Relaxed surfaces of RuSi (Pm-3m)

Miller indices refer to the conventional cell with roughly a = 2.9 Å. A slab's termination, or an adsorbate's site, needn't be the most stable one. Unless it was free, the lattice is the bulk crystal's, which may come from another functional.

A (110) slab with C added as an adsorbate (1 C, 20 Ru and 20 Si atoms), relaxed in RPBE with the first 24 atoms held:
41
Lattice="5.899 4.1712 0 -5.899 4.1712 0 0 0 22.7625" pbc="T T F"
Si -1.475 2.086 5.933
Si 1.475 2.086 5.933
Si -1.475 6.257 5.933
Si 1.475 6.257 5.933
Ru 0 0 6.047
Ru -2.95 4.171 6.047
Ru 0 4.171 6.047
Ru 2.95 4.171 6.047
Si -4.424 4.171 8.013
Si -1.475 4.171 8.013
Si 1.475 4.171 8.013
Si 4.424 4.171 8.013
Ru -2.95 2.086 8.091
Ru 0 2.086 8.091
Ru 2.95 2.086 8.091
Ru 0 6.257 8.091
Ru 0 0 10.131
Si -1.475 2.086 10.131
Si 1.475 2.086 10.131
Ru -2.95 4.171 10.131
Ru 0 4.171 10.131
Ru 2.95 4.171 10.131
Si -1.475 6.257 10.131
Si 1.475 6.257 10.131
Ru 2.95 2.086 12.136
Ru -2.95 2.086 12.179
Ru -0.002 2.086 12.176
Si -4.433 4.18 12.234
Si -1.466 4.18 12.234
Si 1.466 4.164 12.234
Si 4.433 4.164 12.234
Ru 0.002 6.258 12.176
Ru 0 0.001 14.198
Ru 2.95 4.114 14.168
Ru -2.95 4.23 14.169
Ru 0 4.173 14.198
Si 1.544 2.086 14.318
Si -1.544 6.258 14.318
C -2.95 2.088 14.469
Si -1.137 2.087 14.515
Si 1.137 6.258 14.515

A (110) slab with C added as an adsorbate (1 C, 20 Ru and 20 Si atoms), relaxed in RPBE with the first 24 atoms held:
41
Lattice="5.899 4.1712 0 -5.899 4.1712 0 0 0 22.7625" pbc="T T F"
Si -1.475 2.086 5.933
Si 1.475 2.086 5.933
Si -1.475 6.257 5.933
Si 1.475 6.257 5.933
Ru 0 0 6.047
Ru -2.95 4.171 6.047
Ru 0 4.171 6.047
Ru 2.95 4.171 6.047
Si -4.424 4.171 8.013
Si -1.475 4.171 8.013
Si 1.475 4.171 8.013
Si 4.424 4.171 8.013
Ru -2.95 2.086 8.091
Ru 0 2.086 8.091
Ru 2.95 2.086 8.091
Ru 0 6.257 8.091
Ru 0 0 10.131
Si -1.475 2.086 10.131
Si 1.475 2.086 10.131
Ru -2.95 4.171 10.131
Ru 0 4.171 10.131
Ru 2.95 4.171 10.131
Si -1.475 6.257 10.131
Si 1.475 6.257 10.131
Ru -2.951 2.108 12.156
Ru 0.009 2.063 12.221
Si -4.424 4.183 12.228
Si -1.463 4.182 12.197
Si 1.474 4.16 12.235
Si 4.412 4.182 12.198
Ru -2.959 6.234 12.22
Ru 0 6.28 12.157
Ru -0.056 4.221 14.178
Ru 3.003 4.22 14.179
Si 1.474 6.154 14.219
Ru -2.985 4.063 14.271
Ru 0.036 8.235 14.272
Si -1.399 2.075 14.362
Si -1.552 6.247 14.361
Si 1.471 2.461 14.612
C -4.423 4.919 15.276

A (110) slab (20 Ru and 20 Si atoms), relaxed in RPBE with the first 24 atoms held:
40
Lattice="5.899 4.1712 0 -5.899 4.1712 0 0 0 22.7625" pbc="T T F"
Si -1.475 2.086 5.933
Si 1.475 2.086 5.933
Si -1.475 6.257 5.933
Si 1.475 6.257 5.933
Ru 0 0 6.047
Ru -2.95 4.171 6.047
Ru 0 4.171 6.047
Ru 2.95 4.171 6.047
Si -4.424 4.171 8.013
Si -1.475 4.171 8.013
Si 1.475 4.171 8.013
Si 4.424 4.171 8.013
Ru -2.95 2.086 8.091
Ru 0 2.086 8.091
Ru 2.95 2.086 8.091
Ru 0 6.257 8.091
Ru 0 0 10.131
Si -1.475 2.086 10.131
Si 1.475 2.086 10.131
Ru -2.95 4.171 10.131
Ru 0 4.171 10.131
Ru 2.95 4.171 10.131
Si -1.475 6.257 10.131
Si 1.475 6.257 10.131
Ru -2.95 2.086 12.169
Ru 0.001 2.086 12.169
Ru 2.95 2.086 12.171
Ru -0.001 6.258 12.169
Si -4.424 4.172 12.251
Si -1.475 4.172 12.251
Si 1.475 4.172 12.251
Si 4.424 4.172 12.251
Ru 0 0.001 14.213
Ru -2.95 4.17 14.214
Ru 0 4.173 14.213
Ru 2.95 4.173 14.213
Si -1.473 2.087 14.334
Si 1.476 2.086 14.335
Si -1.476 6.258 14.335
Si 1.473 6.258 14.334

A (110) slab with O added as an adsorbate (1 O, 20 Ru and 20 Si atoms), relaxed in RPBE with the first 24 atoms held:
41
Lattice="5.899 4.1712 0 -5.899 4.1712 0 0 0 22.7625" pbc="T T F"
Si -1.475 2.086 5.933
Si 1.475 2.086 5.933
Si -1.475 6.257 5.933
Si 1.475 6.257 5.933
Ru 0 0 6.047
Ru -2.95 4.171 6.047
Ru 0 4.171 6.047
Ru 2.95 4.171 6.047
Si -4.424 4.171 8.013
Si -1.475 4.171 8.013
Si 1.475 4.171 8.013
Si 4.424 4.171 8.013
Ru -2.95 2.086 8.091
Ru 0 2.086 8.091
Ru 2.95 2.086 8.091
Ru 0 6.257 8.091
Ru 0 0 10.131
Si -1.475 2.086 10.131
Si 1.475 2.086 10.131
Ru -2.95 4.171 10.131
Ru 0 4.171 10.131
Ru 2.95 4.171 10.131
Si -1.475 6.257 10.131
Si 1.475 6.257 10.131
Ru -2.928 2.094 12.143
Ru -0.021 6.266 12.142
Ru 0.022 2.073 12.225
Ru 2.927 2.072 12.225
Si -4.424 4.161 12.235
Si -1.486 4.168 12.235
Si 1.475 4.197 12.221
Si 4.434 4.169 12.235
Ru -2.973 4.07 14.219
Ru -0.044 4.226 14.192
Ru 2.991 4.224 14.194
Si 1.474 6.182 14.227
Ru 0.02 8.24 14.218
Si -1.452 2.113 14.348
Si -1.5 6.283 14.348
Si 1.472 2.373 14.412
O 1.473 1.044 15.418

A (110) slab with O added as an adsorbate (1 O, 20 Ru and 20 Si atoms), relaxed in RPBE with the first 24 atoms held:
41
Lattice="5.899 4.1712 0 -5.899 4.1712 0 0 0 22.7625" pbc="T T F"
Si -1.475 2.086 5.933
Si 1.475 2.086 5.933
Si -1.475 6.257 5.933
Si 1.475 6.257 5.933
Ru 0 0 6.047
Ru -2.95 4.171 6.047
Ru 0 4.171 6.047
Ru 2.95 4.171 6.047
Si -4.424 4.171 8.013
Si -1.475 4.171 8.013
Si 1.475 4.171 8.013
Si 4.424 4.171 8.013
Ru -2.95 2.086 8.091
Ru 0 2.086 8.091
Ru 2.95 2.086 8.091
Ru 0 6.257 8.091
Ru 0 0 10.131
Si -1.475 2.086 10.131
Si 1.475 2.086 10.131
Ru -2.95 4.171 10.131
Ru 0 4.171 10.131
Ru 2.95 4.171 10.131
Si -1.475 6.257 10.131
Si 1.475 6.257 10.131
Ru 2.95 2.086 12.137
Ru -2.95 2.085 12.231
Ru -0.002 2.086 12.157
Si -4.427 4.178 12.238
Si -1.472 4.178 12.238
Si 1.472 4.164 12.238
Si 4.427 4.164 12.238
Ru 0.002 6.257 12.157
Ru 0 0.001 14.214
Ru 2.95 4.053 14.186
Ru 0 4.172 14.214
Ru -2.95 4.291 14.186
Si 1.454 2.086 14.314
Si -1.454 6.258 14.314
Si -1.519 2.086 14.403
Si 1.519 6.257 14.403
O 2.95 6.25 15.514
